Relaxed surfaces of Cs4SnTe4 (I-42m)

Miller indices refer to the conventional cell with roughly a = 7.5 Å, c = 15.1 Å. A slab's termination, or an adsorbate's site, needn't be the most stable one. Unless it was free, the lattice is the bulk crystal's, which may come from another functional.

A (101) slab (8 Cs, 2 Sn and 8 Te atoms), relaxed in r2SCAN+rVV10:
18
Lattice="7.6735 0 0 -3.8368 8.5243 0 0 0 29.2142" pbc="T T F"
Cs 1.357 4.27 8.39
Te 5.274 4.289 8.971
Cs -1.38 7.942 10.163
Te 2.367 7.282 10.512
Sn 3.864 5.074 11.181
Te 2.252 2.913 11.855
Cs 6.114 2.163 12.239
Te -2.235 5.819 13.327
Cs 1.575 5.925 14.178
Cs 1.575 0.762 15.037
Te 5.438 0.868 15.887
Cs -1.559 4.524 16.975
Te 2.252 3.774 17.359
Sn 3.864 1.613 18.033
Te -1.47 7.929 18.703
Cs 2.457 7.269 19.051
Te 5.274 2.398 20.243
Cs 1.357 2.417 20.824

A (001) slab (8 Cs, 2 Sn and 8 Te atoms), relaxed in r2SCAN+rVV10:
18
Lattice="7.6735 0 0 0 7.6735 0 0 0 28.1745" pbc="T T F"
Cs 2.251 2.251 8.211
Cs 5.422 5.422 8.211
Te 6.111 1.563 8.615
Te 1.563 6.111 8.615
Sn 0 0 10.27
Te 1.563 1.563 11.928
Te 6.11 6.11 11.928
Cs 5.382 2.292 12.375
Cs 2.292 5.382 12.375
Cs 1.545 1.545 15.799
Cs 6.129 6.129 15.799
Te 5.4 2.274 16.247
Te 2.274 5.4 16.247
Sn 3.837 3.837 17.904
Te 2.274 2.274 19.56
Te 5.4 5.4 19.56
Cs 6.088 1.585 19.964
Cs 1.585 6.088 19.964

A (105) slab (32 Cs, 8 Sn and 32 Te atoms), relaxed in r2SCAN+rVV10 with the first 26 atoms held:
72
Lattice="15.3471 0 0 -3.8368 20.6388 0 0 0 27.7006" pbc="T T F"
Te 2.279 15.566 11.988
Te 9.953 15.566 11.988
Cs -1.541 16.411 12.117
Cs 6.132 16.411 12.117
Cs 6.132 3.469 12.753
Cs 13.806 3.469 12.753
Te 2.279 4.314 12.882
Te 9.953 4.314 12.882
Te -2.279 12.671 13.137
Te 5.394 12.671 13.137
Cs 1.541 12.144 13.811
Cs 9.215 12.144 13.811
Cs 1.541 0.603 13.89
Cs 9.215 0.603 13.89
Sn 3.837 6.374 13.85
Sn 11.51 6.374 13.85
Te 5.394 0.077 14.563
Te 13.068 0.077 14.563
Te 2.279 8.434 14.819
Te 9.953 8.434 14.819
Cs -1.541 9.279 14.948
Cs 6.132 9.279 14.948
Cs 2.295 16.975 15.583
Cs 9.969 16.975 15.583
Te -1.558 17.82 15.712
Te 6.116 17.82 15.712
Sn -3.186 20.408 8.249
Cs 8.994 14.631 8.312
Cs 1.298 14.686 8.351
Te -2.457 14.327 8.858
Te 5.222 14.347 8.866
Te 14.898 2.033 9.38
Cs 11.173 2.953 9.438
Cs 3.344 2.666 9.681
Cs -1.673 10.614 9.904
Cs 6.005 10.633 9.914
Te 2.187 11.397 10.13
Te 9.87 11.388 10.119
Te 7.898 1.537 10.193
Te -1.444 19.684 10.248
Te 5.874 20.072 10.241
Sn 3.801 13.474 11.027
Sn 11.47 13.471 11.017
Cs 2.209 19.132 11
Cs 1.512 7.699 11.113
Cs 9.549 19.348 11.08
Cs 9.208 7.713 11.153
Te 13.053 7.147 11.675
Te 5.354 7.157 11.676
Te 5.356 5.593 16.023
Te 13.051 5.598 16.026
Cs 9.211 5.027 16.549
Cs 1.51 5.056 16.587
Cs -1.962 14.044 16.618
Cs 6.049 14.252 16.703
Sn -0.034 19.917 16.675
Sn 7.632 19.91 16.682
Te 7.9 11.208 17.509
Te 9.712 13.313 17.461
Te 2.398 13.704 17.455
Te 9.871 1.344 17.599
Te 2.186 1.366 17.553
Cs 6.009 2.12 17.788
Cs 13.671 2.129 17.794
Cs 3.347 10.082 18.02
Cs 11.176 9.793 18.262
Te -0.445 10.717 18.314
Te 9.067 19.031 18.826
Te 1.37 19.068 18.851
Cs 5.128 18.684 19.353
Cs -2.511 18.77 19.384
Sn 0.65 12.98 19.45

A (110) slab (12 Cs, 3 Sn and 12 Te atoms), relaxed in r2SCAN+rVV10:
27
Lattice="9.3479 0 0 -3.0489 8.8367 0 0 0 31.6377" pbc="T T F"
Cs 7.557 1.277 8.104
Te 4.545 3.424 8.161
Sn 3.126 4.435 10.24
Te 0.521 3.491 10.336
Te 3.168 7.205 10.336
Cs 3.105 0.59 10.549
Cs 6.754 5.709 10.549
Cs 7.604 1.243 12.596
Te 4.427 3.508 12.575
Cs 1.454 5.627 13.576
Te -1.71 7.882 13.624
Sn 9.325 0.016 15.819
Cs 3.573 1.468 15.819
Te -0.09 2.774 15.819
Cs 6.077 4.981 15.819
Te 3.647 8.017 15.819
Te -1.71 7.882 18.014
Cs 1.454 5.627 18.062
Cs 7.604 1.243 19.042
Te 4.427 3.508 19.063
Cs 3.105 0.59 21.088
Cs 6.754 5.709 21.088
Te 0.521 3.491 21.301
Te 3.168 7.205 21.301
Sn 3.126 4.435 21.398
Cs 7.557 1.277 23.534
Te 4.545 3.424 23.477
